Relaxed structures from a DFT study of the reaction In (adatom) + As (top layer) → In (top layer) + As (adatom) (incorporation of an adatom) on clean Si(001)-2×1, with its top layer of As

They can include metastable forms and reference structures, such as a clean host or a free molecule. Learned potentials proposed many of the starting structures, and made any amorphous part.

A slab (As16H32InSi96, net moment 1 μB), relaxed in r2SCAN+rVV10 with the first 64 atoms held:
145
Lattice="15.3748 0 0 0 15.3748 0 0 0 25" pbc="T T F"
H 1.922 0.789 6
H 5.766 0.789 6
H 9.609 0.789 6
H 13.453 0.789 6
H 1.922 3.055 6
H 5.766 3.055 6
H 9.609 3.055 6
H 13.453 3.055 6
H 1.922 4.633 6
H 5.766 4.633 6
H 9.609 4.633 6
H 13.453 4.633 6
H 1.922 6.899 6
H 5.766 6.899 6
H 9.609 6.899 6
H 13.453 6.899 6
H 1.922 8.476 6
H 5.766 8.476 6
H 9.609 8.476 6
H 13.453 8.476 6
H 1.922 10.742 6
H 5.766 10.742 6
H 9.609 10.742 6
H 13.453 10.742 6
H 1.922 12.32 6
H 5.766 12.32 6
H 9.609 12.32 6
H 13.453 12.32 6
H 1.922 14.586 6
H 5.766 14.586 6
H 9.609 14.586 6
H 13.453 14.586 6
Si 1.922 1.922 6.968
Si 5.766 1.922 6.968
Si 9.609 1.922 6.968
Si 13.453 1.922 6.968
Si 1.922 5.766 6.968
Si 5.766 5.766 6.968
Si 9.609 5.766 6.968
Si 13.453 5.766 6.968
Si 1.922 9.609 6.968
Si 5.766 9.609 6.968
Si 9.609 9.609 6.968
Si 13.453 9.609 6.968
Si 1.922 13.453 6.968
Si 5.766 13.453 6.968
Si 9.609 13.453 6.968
Si 13.453 13.453 6.968
Si 0 1.922 8.327
Si 3.844 1.922 8.327
Si 7.687 1.922 8.327
Si 11.531 1.922 8.327
Si 0 5.766 8.327
Si 3.844 5.766 8.327
Si 7.687 5.766 8.327
Si 11.531 5.766 8.327
Si 0 9.609 8.327
Si 3.844 9.609 8.327
Si 7.687 9.609 8.327
Si 11.531 9.609 8.327
Si 0 13.453 8.327
Si 3.844 13.453 8.327
Si 7.687 13.453 8.327
Si 11.531 13.453 8.327
Si 3.876 0.002 9.688
Si 15.341 0.003 9.691
Si 3.881 3.843 9.685
Si 7.644 3.843 9.681
Si 11.578 3.843 9.682
Si 15.331 3.842 9.687
Si 3.875 7.686 9.685
Si 7.649 7.691 9.676
Si 11.575 7.69 9.678
Si 15.337 7.686 9.688
Si 3.885 11.531 9.685
Si 7.644 11.531 9.685
Si 11.577 11.531 9.686
Si 15.334 11.531 9.686
Si 7.648 15.372 9.679
Si 11.574 15.372 9.679
Si 9.612 -0.001 10.933
Si 1.919 3.837 10.946
Si 9.61 3.838 10.928
Si 9.612 7.69 10.93
Si 1.923 11.531 10.941
Si 9.61 11.53 10.934
Si 1.923 0.029 10.966
Si 1.92 7.665 10.959
Si 5.766 3.839 11.144
Si 5.769 7.705 11.126
Si 13.449 7.691 11.141
Si 5.768 15.367 11.134
Si 13.448 15.37 11.139
Si 13.45 3.842 11.155
Si 5.764 11.534 11.151
Si 13.456 11.531 11.155
Si 9.614 1.921 12.231
Si 9.624 5.762 12.219
Si 1.922 9.602 12.236
Si 9.611 9.608 12.233
Si 1.921 13.46 12.234
Si 9.611 13.452 12.23
Si 1.92 1.95 12.294
Si 1.896 5.738 12.27
Si 5.765 1.903 12.545
Si 5.76 5.788 12.524
Si 13.451 1.906 12.556
Si 13.451 5.779 12.556
Si 5.764 9.611 12.564
Si 13.459 9.606 12.567
Si 5.762 13.456 12.566
Si 13.457 13.456 12.567
Si 7.846 1.894 13.723
Si 11.367 1.922 13.745
Si 3.7 5.746 13.738
Si 7.849 5.787 13.704
Si 11.367 5.765 13.745
Si 3.677 9.61 13.749
Si 7.854 9.615 13.743
Si 11.365 9.608 13.744
Si 3.672 13.462 13.75
Si 7.856 13.451 13.741
Si 11.363 13.453 13.743
Si 3.721 1.939 13.776
Si 0.127 1.964 13.782
Si 0.125 5.718 13.785
Si 0.173 9.597 13.754
Si 0.173 13.463 13.752
As 8.305 3.841 15.113
As 0.64 0.013 15.178
As 3.2 0.008 15.183
As 10.887 0 15.171
As 0.34 3.839 15.245
As 10.91 3.845 15.178
As 3.442 3.856 15.205
As 0.64 7.669 15.179
As 3.208 7.672 15.164
As 8.328 7.681 15.164
As 10.893 7.686 15.17
As 0.645 11.531 15.173
As 3.2 11.533 15.175
As 8.331 11.532 15.172
As 10.889 11.53 15.171
As 8.329 15.371 15.17
In 5.77 5.193 16.362

A slab (As16H32InSi96, net moment 1 μB), relaxed in r2SCAN+rVV10 with the first 64 atoms held:
145
Lattice="15.3748 0 0 0 15.3748 0 0 0 25" pbc="T T F"
H 1.922 0.789 6
H 5.766 0.789 6
H 9.609 0.789 6
H 13.453 0.789 6
H 1.922 3.055 6
H 5.766 3.055 6
H 9.609 3.055 6
H 13.453 3.055 6
H 1.922 4.633 6
H 5.766 4.633 6
H 9.609 4.633 6
H 13.453 4.633 6
H 1.922 6.899 6
H 5.766 6.899 6
H 9.609 6.899 6
H 13.453 6.899 6
H 1.922 8.476 6
H 5.766 8.476 6
H 9.609 8.476 6
H 13.453 8.476 6
H 1.922 10.742 6
H 5.766 10.742 6
H 9.609 10.742 6
H 13.453 10.742 6
H 1.922 12.32 6
H 5.766 12.32 6
H 9.609 12.32 6
H 13.453 12.32 6
H 1.922 14.586 6
H 5.766 14.586 6
H 9.609 14.586 6
H 13.453 14.586 6
Si 1.922 1.922 6.968
Si 5.766 1.922 6.968
Si 9.609 1.922 6.968
Si 13.453 1.922 6.968
Si 1.922 5.766 6.968
Si 5.766 5.766 6.968
Si 9.609 5.766 6.968
Si 13.453 5.766 6.968
Si 1.922 9.609 6.968
Si 5.766 9.609 6.968
Si 9.609 9.609 6.968
Si 13.453 9.609 6.968
Si 1.922 13.453 6.968
Si 5.766 13.453 6.968
Si 9.609 13.453 6.968
Si 13.453 13.453 6.968
Si 0 1.922 8.327
Si 3.844 1.922 8.327
Si 7.687 1.922 8.327
Si 11.531 1.922 8.327
Si 0 5.766 8.327
Si 3.844 5.766 8.327
Si 7.687 5.766 8.327
Si 11.531 5.766 8.327
Si 0 9.609 8.327
Si 3.844 9.609 8.327
Si 7.687 9.609 8.327
Si 11.531 9.609 8.327
Si 0 13.453 8.327
Si 3.844 13.453 8.327
Si 7.687 13.453 8.327
Si 11.531 13.453 8.327
Si 3.886 -0.001 9.682
Si 7.642 0.001 9.684
Si 11.579 0.001 9.684
Si 15.334 -0.001 9.683
Si 3.886 3.843 9.684
Si 7.641 3.841 9.683
Si 11.576 3.841 9.683
Si 15.331 3.843 9.683
Si 3.887 7.688 9.683
Si 7.642 7.69 9.683
Si 11.578 7.69 9.683
Si 15.332 7.688 9.684
Si 3.884 11.532 9.683
Si 7.64 11.53 9.684
Si 11.576 11.53 9.684
Si 15.332 11.532 9.682
Si 9.61 0.003 10.929
Si 1.921 3.843 10.931
Si 9.609 3.828 10.928
Si 1.923 7.688 10.931
Si 9.61 7.703 10.928
Si 1.92 11.533 10.93
Si 9.608 11.529 10.928
Si 1.924 15.373 10.93
Si 5.763 3.838 11.149
Si 13.454 3.838 11.148
Si 5.765 7.693 11.148
Si 13.455 7.693 11.149
Si 5.763 11.533 11.149
Si 13.454 11.533 11.148
Si 5.765 15.373 11.148
Si 13.455 15.373 11.149
Si 1.921 1.921 12.225
Si 9.608 1.914 12.239
Si 1.922 5.765 12.225
Si 9.61 5.765 12.192
Si 1.922 9.61 12.225
Si 9.61 9.617 12.239
Si 1.922 13.453 12.227
Si 9.609 13.453 12.217
Si 5.763 1.915 12.564
Si 13.455 1.916 12.564
Si 5.755 5.765 12.555
Si 13.464 5.766 12.555
Si 5.764 9.615 12.564
Si 13.456 9.616 12.564
Si 5.766 13.453 12.569
Si 13.453 13.453 12.568
Si 0.172 1.921 13.742
Si 3.67 1.919 13.742
Si 7.846 1.873 13.746
Si 11.371 1.875 13.746
Si 0.174 5.766 13.741
Si 3.67 5.765 13.741
Si 7.866 5.765 13.704
Si 11.354 5.765 13.704
Si 0.174 9.612 13.742
Si 3.671 9.61 13.742
Si 7.848 9.658 13.745
Si 11.372 9.658 13.746
Si 0.172 13.453 13.741
Si 3.671 13.453 13.741
Si 7.865 13.453 13.736
Si 11.353 13.453 13.736
As 8.347 3.872 15.117
As 10.878 3.87 15.118
As 8.342 7.661 15.116
As 10.873 7.66 15.116
As 0.642 0 15.169
As 3.199 -0.001 15.169
As 0.643 3.843 15.168
As 3.201 3.842 15.167
As 0.643 7.689 15.167
As 3.201 7.688 15.168
As 0.644 11.532 15.169
As 3.202 11.531 15.169
As 8.334 11.554 15.175
As 10.888 11.556 15.177
As 8.331 15.35 15.177
As 10.885 15.352 15.175
In 9.595 5.771 17.311

A slab (As16H32InSi96, net moment 1 μB), relaxed in r2SCAN+rVV10 with the first 64 atoms held:
145
Lattice="15.3748 0 0 0 15.3748 0 0 0 25" pbc="T T F"
H 1.922 0.789 6
H 5.766 0.789 6
H 9.609 0.789 6
H 13.453 0.789 6
H 1.922 3.055 6
H 5.766 3.055 6
H 9.609 3.055 6
H 13.453 3.055 6
H 1.922 4.633 6
H 5.766 4.633 6
H 9.609 4.633 6
H 13.453 4.633 6
H 1.922 6.899 6
H 5.766 6.899 6
H 9.609 6.899 6
H 13.453 6.899 6
H 1.922 8.476 6
H 5.766 8.476 6
H 9.609 8.476 6
H 13.453 8.476 6
H 1.922 10.742 6
H 5.766 10.742 6
H 9.609 10.742 6
H 13.453 10.742 6
H 1.922 12.32 6
H 5.766 12.32 6
H 9.609 12.32 6
H 13.453 12.32 6
H 1.922 14.586 6
H 5.766 14.586 6
H 9.609 14.586 6
H 13.453 14.586 6
Si 1.922 1.922 6.968
Si 5.766 1.922 6.968
Si 9.609 1.922 6.968
Si 13.453 1.922 6.968
Si 1.922 5.766 6.968
Si 5.766 5.766 6.968
Si 9.609 5.766 6.968
Si 13.453 5.766 6.968
Si 1.922 9.609 6.968
Si 5.766 9.609 6.968
Si 9.609 9.609 6.968
Si 13.453 9.609 6.968
Si 1.922 13.453 6.968
Si 5.766 13.453 6.968
Si 9.609 13.453 6.968
Si 13.453 13.453 6.968
Si 0 1.922 8.327
Si 3.844 1.922 8.327
Si 7.687 1.922 8.327
Si 11.531 1.922 8.327
Si 0 5.766 8.327
Si 3.844 5.766 8.327
Si 7.687 5.766 8.327
Si 11.531 5.766 8.327
Si 0 9.609 8.327
Si 3.844 9.609 8.327
Si 7.687 9.609 8.327
Si 11.531 9.609 8.327
Si 0 13.453 8.327
Si 3.844 13.453 8.327
Si 7.687 13.453 8.327
Si 11.531 13.453 8.327
Si 3.89 -0.001 9.686
Si 7.647 0 9.686
Si 11.572 0 9.685
Si 15.331 0 9.685
Si 3.886 3.841 9.679
Si 7.654 3.847 9.691
Si 11.564 3.846 9.688
Si 15.335 3.841 9.68
Si 3.891 7.687 9.682
Si 7.644 7.686 9.687
Si 11.568 7.687 9.685
Si 15.331 7.687 9.681
Si 3.888 11.534 9.678
Si 7.649 11.529 9.688
Si 11.563 11.53 9.685
Si 15.336 11.534 9.676
Si 1.923 -0.001 10.934
Si 9.61 0 10.941
Si 1.924 3.842 10.933
Si 1.922 7.682 10.928
Si 9.607 7.681 10.946
Si 1.924 11.534 10.93
Si 9.61 3.872 10.966
Si 9.607 11.509 10.959
Si 5.761 3.839 11.139
Si 13.456 3.836 11.135
Si 13.453 7.683 11.144
Si 5.761 11.534 11.141
Si 13.456 11.548 11.126
Si 5.769 0 11.155
Si 13.452 0.003 11.151
Si 5.763 7.686 11.155
Si 1.923 1.921 12.231
Si 9.609 1.929 12.234
Si 1.927 5.765 12.231
Si 1.936 9.606 12.219
Si 9.61 13.446 12.236
Si 1.924 13.451 12.233
Si 9.608 5.794 12.294
Si 9.584 9.582 12.269
Si 13.452 5.747 12.545
Si 13.447 9.632 12.525
Si 5.77 1.925 12.567
Si 13.449 1.925 12.566
Si 5.763 5.75 12.555
Si 5.763 9.622 12.556
Si 5.771 13.45 12.567
Si 13.451 13.455 12.563
Si 0.169 1.92 13.741
Si 3.676 1.922 13.743
Si 11.359 1.931 13.75
Si 0.159 5.738 13.723
Si 3.68 5.766 13.745
Si 0.161 9.629 13.704
Si 3.68 9.607 13.745
Si 11.387 9.589 13.738
Si 0.167 13.458 13.742
Si 3.678 13.452 13.744
Si 11.364 13.453 13.749
Si 7.86 1.932 13.751
Si 7.815 5.807 13.781
Si 11.408 5.784 13.776
Si 7.813 9.561 13.785
Si 7.861 13.441 13.754
As 0.618 7.685 15.113
As 0.644 0 15.172
As 3.201 -0.001 15.171
As 8.332 -0.001 15.173
As 10.888 0.001 15.175
As 0.642 3.84 15.17
As 3.199 3.844 15.171
As 8.327 3.857 15.177
As 10.887 3.851 15.183
As 3.222 7.688 15.177
As 8.03 7.682 15.244
As 11.126 7.702 15.206
As 0.641 11.525 15.163
As 3.206 11.529 15.17
As 8.328 11.513 15.179
As 10.896 11.515 15.164
In 13.454 9.047 16.369

A slab (As16H32InSi96, net moment 1 μB), relaxed in r2SCAN+rVV10 with the first 64 atoms held:
145
Lattice="15.3748 0 0 0 15.3748 0 0 0 25" pbc="T T F"
H 1.922 0.789 6
H 5.766 0.789 6
H 9.609 0.789 6
H 13.453 0.789 6
H 1.922 3.055 6
H 5.766 3.055 6
H 9.609 3.055 6
H 13.453 3.055 6
H 1.922 4.633 6
H 5.766 4.633 6
H 9.609 4.633 6
H 13.453 4.633 6
H 1.922 6.899 6
H 5.766 6.899 6
H 9.609 6.899 6
H 13.453 6.899 6
H 1.922 8.476 6
H 5.766 8.476 6
H 9.609 8.476 6
H 13.453 8.476 6
H 1.922 10.742 6
H 5.766 10.742 6
H 9.609 10.742 6
H 13.453 10.742 6
H 1.922 12.32 6
H 5.766 12.32 6
H 9.609 12.32 6
H 13.453 12.32 6
H 1.922 14.586 6
H 5.766 14.586 6
H 9.609 14.586 6
H 13.453 14.586 6
Si 1.922 1.922 6.968
Si 5.766 1.922 6.968
Si 9.609 1.922 6.968
Si 13.453 1.922 6.968
Si 1.922 5.766 6.968
Si 5.766 5.766 6.968
Si 9.609 5.766 6.968
Si 13.453 5.766 6.968
Si 1.922 9.609 6.968
Si 5.766 9.609 6.968
Si 9.609 9.609 6.968
Si 13.453 9.609 6.968
Si 1.922 13.453 6.968
Si 5.766 13.453 6.968
Si 9.609 13.453 6.968
Si 13.453 13.453 6.968
Si 0 1.922 8.327
Si 3.844 1.922 8.327
Si 7.687 1.922 8.327
Si 11.531 1.922 8.327
Si 0 5.766 8.327
Si 3.844 5.766 8.327
Si 7.687 5.766 8.327
Si 11.531 5.766 8.327
Si 0 9.609 8.327
Si 3.844 9.609 8.327
Si 7.687 9.609 8.327
Si 11.531 9.609 8.327
Si 0 13.453 8.327
Si 3.844 13.453 8.327
Si 7.687 13.453 8.327
Si 11.531 13.453 8.327
Si 3.887 0.001 9.683
Si 7.642 0.003 9.683
Si 11.577 0.003 9.683
Si 15.332 0.001 9.684
Si 3.884 3.845 9.683
Si 7.64 3.843 9.684
Si 11.576 3.843 9.684
Si 15.332 3.845 9.682
Si 3.886 7.686 9.682
Si 7.642 7.688 9.684
Si 11.578 7.689 9.684
Si 15.334 7.686 9.683
Si 3.886 11.53 9.684
Si 7.641 11.528 9.683
Si 11.576 11.528 9.683
Si 15.331 11.53 9.683
Si 1.923 0 10.931
Si 9.61 0.016 10.929
Si 1.92 3.845 10.93
Si 9.608 3.841 10.929
Si 1.924 7.686 10.93
Si 9.61 7.69 10.929
Si 1.921 11.531 10.931
Si 9.609 11.515 10.929
Si 5.765 0.006 11.148
Si 13.455 0.005 11.149
Si 5.763 3.846 11.149
Si 13.454 3.846 11.148
Si 5.765 7.686 11.148
Si 13.455 7.685 11.149
Si 5.763 11.526 11.149
Si 13.454 11.525 11.148
Si 1.922 1.923 12.225
Si 9.61 1.93 12.24
Si 1.922 5.766 12.227
Si 9.609 5.766 12.217
Si 1.921 9.608 12.225
Si 9.609 9.602 12.24
Si 1.922 13.453 12.225
Si 9.609 13.453 12.192
Si 5.763 1.928 12.563
Si 13.455 1.928 12.565
Si 5.766 5.766 12.568
Si 13.452 5.766 12.568
Si 5.763 9.603 12.565
Si 13.454 9.603 12.564
Si 5.754 13.453 12.555
Si 13.463 13.453 12.555
Si 0.173 1.925 13.741
Si 3.671 1.923 13.741
Si 7.847 1.97 13.746
Si 11.372 1.97 13.747
Si 0.172 5.765 13.741
Si 3.672 5.766 13.741
Si 7.865 5.766 13.736
Si 11.353 5.766 13.736
Si 0.172 9.608 13.741
Si 3.67 9.606 13.741
Si 7.847 9.561 13.747
Si 11.372 9.562 13.747
Si 0.173 13.453 13.741
Si 3.67 13.453 13.74
Si 7.865 13.452 13.704
Si 11.353 13.451 13.704
As 8.347 11.56 15.118
As 10.877 11.558 15.12
As 8.341 15.348 15.116
As 10.872 15.345 15.116
As 0.642 0.001 15.167
As 3.2 0 15.167
As 0.644 3.845 15.169
As 3.202 3.844 15.168
As 8.334 3.868 15.175
As 10.888 3.869 15.178
As 0.641 7.687 15.169
As 3.199 7.686 15.169
As 8.33 7.663 15.177
As 10.885 7.664 15.175
As 0.643 11.531 15.167
As 3.201 11.53 15.167
In 9.6 13.466 17.316

A slab (As16H32InSi96, net moment 1 μB), relaxed in r2SCAN+rVV10 with the first 64 atoms held:
145
Lattice="15.3748 0 0 0 15.3748 0 0 0 25" pbc="T T F"
H 1.922 0.789 6
H 5.766 0.789 6
H 9.609 0.789 6
H 13.453 0.789 6
H 1.922 3.055 6
H 5.766 3.055 6
H 9.609 3.055 6
H 13.453 3.055 6
H 1.922 4.633 6
H 5.766 4.633 6
H 9.609 4.633 6
H 13.453 4.633 6
H 1.922 6.899 6
H 5.766 6.899 6
H 9.609 6.899 6
H 13.453 6.899 6
H 1.922 8.476 6
H 5.766 8.476 6
H 9.609 8.476 6
H 13.453 8.476 6
H 1.922 10.742 6
H 5.766 10.742 6
H 9.609 10.742 6
H 13.453 10.742 6
H 1.922 12.32 6
H 5.766 12.32 6
H 9.609 12.32 6
H 13.453 12.32 6
H 1.922 14.586 6
H 5.766 14.586 6
H 9.609 14.586 6
H 13.453 14.586 6
Si 1.922 1.922 6.968
Si 5.766 1.922 6.968
Si 9.609 1.922 6.968
Si 13.453 1.922 6.968
Si 1.922 5.766 6.968
Si 5.766 5.766 6.968
Si 9.609 5.766 6.968
Si 13.453 5.766 6.968
Si 1.922 9.609 6.968
Si 5.766 9.609 6.968
Si 9.609 9.609 6.968
Si 13.453 9.609 6.968
Si 1.922 13.453 6.968
Si 5.766 13.453 6.968
Si 9.609 13.453 6.968
Si 13.453 13.453 6.968
Si 0 1.922 8.327
Si 3.844 1.922 8.327
Si 7.687 1.922 8.327
Si 11.531 1.922 8.327
Si 0 5.766 8.327
Si 3.844 5.766 8.327
Si 7.687 5.766 8.327
Si 11.531 5.766 8.327
Si 0 9.609 8.327
Si 3.844 9.609 8.327
Si 7.687 9.609 8.327
Si 11.531 9.609 8.327
Si 0 13.453 8.327
Si 3.844 13.453 8.327
Si 7.687 13.453 8.327
Si 11.531 13.453 8.327
Si 3.888 0 9.685
Si 7.645 0 9.685
Si 11.574 0 9.685
Si 15.331 0 9.685
Si 3.882 3.84 9.677
Si 7.653 3.847 9.69
Si 11.565 3.847 9.69
Si 15.337 3.84 9.677
Si 3.885 7.687 9.682
Si 7.644 7.687 9.687
Si 11.575 7.687 9.687
Si 15.333 7.687 9.682
Si 3.88 11.536 9.674
Si 7.653 11.528 9.689
Si 11.565 11.528 9.689
Si 15.339 11.535 9.674
Si 1.922 0.001 10.933
Si 9.609 0.002 10.938
Si 1.922 3.844 10.932
Si 1.922 7.687 10.933
Si 9.609 7.685 10.942
Si 1.922 11.531 10.932
Si 9.609 3.876 10.969
Si 9.609 11.496 10.969
Si 5.758 3.835 11.134
Si 13.46 3.835 11.133
Si 5.761 7.685 11.149
Si 13.458 7.685 11.149
Si 5.756 11.543 11.128
Si 13.462 11.543 11.128
Si 5.767 0.002 11.155
Si 13.451 0.002 11.155
Si 1.922 1.923 12.229
Si 9.609 1.93 12.235
Si 1.922 5.765 12.231
Si 1.922 9.61 12.229
Si 9.609 13.444 12.232
Si 1.922 13.453 12.228
Si 9.609 5.804 12.295
Si 9.609 9.567 12.292
Si 5.75 5.745 12.546
Si 13.469 5.745 12.546
Si 5.74 9.632 12.532
Si 13.479 9.632 12.532
Si 5.764 1.925 12.567
Si 13.455 1.925 12.567
Si 5.76 13.45 12.565
Si 13.458 13.45 12.565
Si 0.172 1.924 13.744
Si 3.672 1.924 13.744
Si 7.857 1.932 13.748
Si 11.362 1.932 13.748
Si 0.17 5.766 13.741
Si 3.674 5.765 13.741
Si 0.171 9.61 13.739
Si 3.673 9.609 13.739
Si 7.786 9.58 13.749
Si 11.432 9.579 13.749
Si 0.173 13.452 13.745
Si 3.67 13.452 13.745
Si 7.856 13.459 13.745
Si 11.363 13.458 13.745
Si 7.801 5.776 13.769
Si 11.417 5.775 13.769
As 0.643 0.001 15.171
As 3.2 0.001 15.17
As 8.332 0.003 15.176
As 10.887 0.003 15.176
As 0.643 3.846 15.17
As 3.2 3.845 15.17
As 8.329 3.852 15.183
As 10.889 3.852 15.183
As 0.635 7.688 15.166
As 3.209 7.688 15.165
As 7.769 7.692 15.196
As 11.449 7.692 15.196
As 0.643 11.529 15.169
As 3.2 11.529 15.169
As 8.33 11.512 15.157
As 10.888 11.512 15.157
In 9.609 8.895 17.116

A slab (As16H32InSi96, net moment 1 μB), relaxed in r2SCAN+rVV10 with the first 64 atoms held:
145
Lattice="15.3748 0 0 0 15.3748 0 0 0 25" pbc="T T F"
H 1.922 0.789 6
H 5.766 0.789 6
H 9.609 0.789 6
H 13.453 0.789 6
H 1.922 3.055 6
H 5.766 3.055 6
H 9.609 3.055 6
H 13.453 3.055 6
H 1.922 4.633 6
H 5.766 4.633 6
H 9.609 4.633 6
H 13.453 4.633 6
H 1.922 6.899 6
H 5.766 6.899 6
H 9.609 6.899 6
H 13.453 6.899 6
H 1.922 8.476 6
H 5.766 8.476 6
H 9.609 8.476 6
H 13.453 8.476 6
H 1.922 10.742 6
H 5.766 10.742 6
H 9.609 10.742 6
H 13.453 10.742 6
H 1.922 12.32 6
H 5.766 12.32 6
H 9.609 12.32 6
H 13.453 12.32 6
H 1.922 14.586 6
H 5.766 14.586 6
H 9.609 14.586 6
H 13.453 14.586 6
Si 1.922 1.922 6.968
Si 5.766 1.922 6.968
Si 9.609 1.922 6.968
Si 13.453 1.922 6.968
Si 1.922 5.766 6.968
Si 5.766 5.766 6.968
Si 9.609 5.766 6.968
Si 13.453 5.766 6.968
Si 1.922 9.609 6.968
Si 5.766 9.609 6.968
Si 9.609 9.609 6.968
Si 13.453 9.609 6.968
Si 1.922 13.453 6.968
Si 5.766 13.453 6.968
Si 9.609 13.453 6.968
Si 13.453 13.453 6.968
Si 0 1.922 8.327
Si 3.844 1.922 8.327
Si 7.687 1.922 8.327
Si 11.531 1.922 8.327
Si 0 5.766 8.327
Si 3.844 5.766 8.327
Si 7.687 5.766 8.327
Si 11.531 5.766 8.327
Si 0 9.609 8.327
Si 3.844 9.609 8.327
Si 7.687 9.609 8.327
Si 11.531 9.609 8.327
Si 0 13.453 8.327
Si 3.844 13.453 8.327
Si 7.687 13.453 8.327
Si 11.531 13.453 8.327
Si 7.647 0 9.68
Si 11.59 0 9.673
Si 15.34 -0.001 9.68
Si 3.854 3.831 9.66
Si 7.648 3.847 9.689
Si 15.32 3.841 9.678
Si 11.536 3.858 9.711
Si 3.892 7.688 9.692
Si 7.648 7.687 9.694
Si 11.552 7.683 9.709
Si 15.331 7.687 9.683
Si 3.896 11.533 9.679
Si 7.66 11.529 9.688
Si 11.593 11.534 9.673
Si 15.352 11.535 9.675
Si 3.888 15.373 9.679
Si 9.625 0.018 10.909
Si 1.905 3.838 10.932
Si 1.922 7.683 10.934
Si 1.936 11.526 10.933
Si 9.639 11.537 10.928
Si 1.927 15.37 10.932
Si 9.574 3.921 11.016
Si 9.585 7.702 10.996
Si 13.465 0.002 11.142
Si 5.728 3.788 11.086
Si 13.444 3.842 11.14
Si 5.771 11.52 11.143
Si 13.479 11.547 11.126
Si 5.765 15.358 11.143
Si 5.777 7.672 11.165
Si 13.453 7.689 11.151
Si 1.925 1.917 12.228
Si 9.624 1.932 12.216
Si 1.904 5.759 12.228
Si 1.943 9.604 12.232
Si 1.936 13.448 12.228
Si 9.637 13.472 12.206
Si 9.633 9.646 12.269
Si 9.532 5.842 12.412
Si 5.696 5.674 12.481
Si 13.496 9.639 12.533
Si 5.76 1.899 12.554
Si 13.466 1.92 12.556
Si 13.452 5.753 12.557
Si 5.781 9.616 12.576
Si 5.776 13.442 12.562
Si 13.475 13.458 12.556
Si 7.867 1.823 13.714
Si 0.176 1.917 13.743
Si 3.675 1.914 13.743
Si 11.379 1.918 13.729
Si 3.661 5.742 13.729
Si 0.16 5.762 13.747
Si 0.189 9.61 13.738
Si 3.691 9.6 13.75
Si 11.45 9.63 13.741
Si 0.186 13.449 13.742
Si 3.686 13.446 13.745
Si 7.884 13.487 13.715
Si 11.384 13.469 13.727
Si 7.625 5.504 13.841
Si 11.405 5.793 13.797
Si 7.855 9.786 13.76
As 10.905 0.003 15.164
As 8.371 3.657 15.185
As 0.64 3.837 15.171
As 3.199 3.836 15.169
As 10.929 3.816 15.177
As 0.647 7.686 15.165
As 3.222 7.665 15.164
As 0.654 11.528 15.17
As 3.21 11.525 15.173
As 10.934 11.562 15.164
As 8.367 11.651 15.179
As 8.343 15.347 15.161
As 0.65 15.37 15.17
As 3.207 15.368 15.171
As 11.429 7.741 15.263
In 8.809 7.91 15.291
As 6.838 6.435 15.889
